Relaxed crystal structures

Pt2FeAl (I4/mmm), relaxed in r2SCAN:
{"group": "I4/mmm", "cell": {"a": 3.932, "c": 7.284}, "sites": [["Fe", "2a", 0, 0, 0], ["Al", "2b", 0, 0, 0.5], ["Pt", "4d", 0, 0.5, 0.25]]}

HfFePt2 (I4/mmm), relaxed in r2SCAN:
{"group": "I4/mmm", "cell": {"a": 3.975, "c": 7.889}, "sites": [["Fe", "2a", 0, 0, 0], ["Hf", "2b", 0, 0, 0.5], ["Pt", "4d", 0, 0.5, 0.25]]}

Pt2FeAl (I4/mmm), relaxed in r2SCAN:
{"group": "I4/mmm", "cell": {"a": 4.53, "c": 5.555}, "sites": [["Fe", "2a", 0, 0, 0], ["Al", "2b", 0, 0, 0.5], ["Pt", "4d", 0, 0.5, 0.25]]}

MnFeAu2 (I4/mmm), relaxed in r2SCAN:
{"group": "I4/mmm", "cell": {"a": 4.225, "c": 7.102}, "sites": [["Fe", "2a", 0, 0, 0], ["Mn", "2b", 0, 0, 0.5], ["Au", "4d", 0, 0.5, 0.25]]}

MgFePd2 (I4/mmm), relaxed in r2SCAN:
{"group": "I4/mmm", "cell": {"a": 4.134, "c": 6.883}, "sites": [["Fe", "2a", 0, 0, 0], ["Mg", "2b", 0, 0, 0.5], ["Pd", "4d", 0, 0.5, 0.25]]}

FePtAl2 (P4/mmm), relaxed in r2SCAN:
{"group": "P4/mmm", "cell": {"a": 4.169, "c": 3.079}, "sites": [["Fe", "1a", 0, 0, 0], ["Pt", "1c", 0.5, 0.5, 0], ["Al", "2e", 0, 0.5, 0.5]]}

Pt2FeAl (Pmmn), relaxed in r2SCAN:
{"group": "Pmmn", "origin": 2, "cell": {"a": 4.505, "b": 5.537, "c": 4.561}, "sites": [["Fe", "2a", 0.25, 0.25, 0.2809], ["Al", "2b", 0.25, 0.75, 0.2817], ["Pt", "4e", 0.25, 0.0002, 0.7816]]}

Pt2FeAl (P4/mmm), relaxed in r2SCAN:
{"group": "P4/mmm", "cell": {"a": 3.964, "c": 3.598}, "sites": [["Fe", "1a", 0, 0, 0], ["Al", "1c", 0.5, 0.5, 0], ["Pt", "2e", 0, 0.5, 0.5]]}

Pt2FeAl (P4/mmm), relaxed in r2SCAN:
{"group": "P4/mmm", "cell": {"a": 2.795, "c": 7.206}, "sites": [["Fe", "1a", 0, 0, 0], ["Al", "1b", 0, 0, 0.5], ["Pt", "2h", 0.5, 0.5, 0.2609]]}
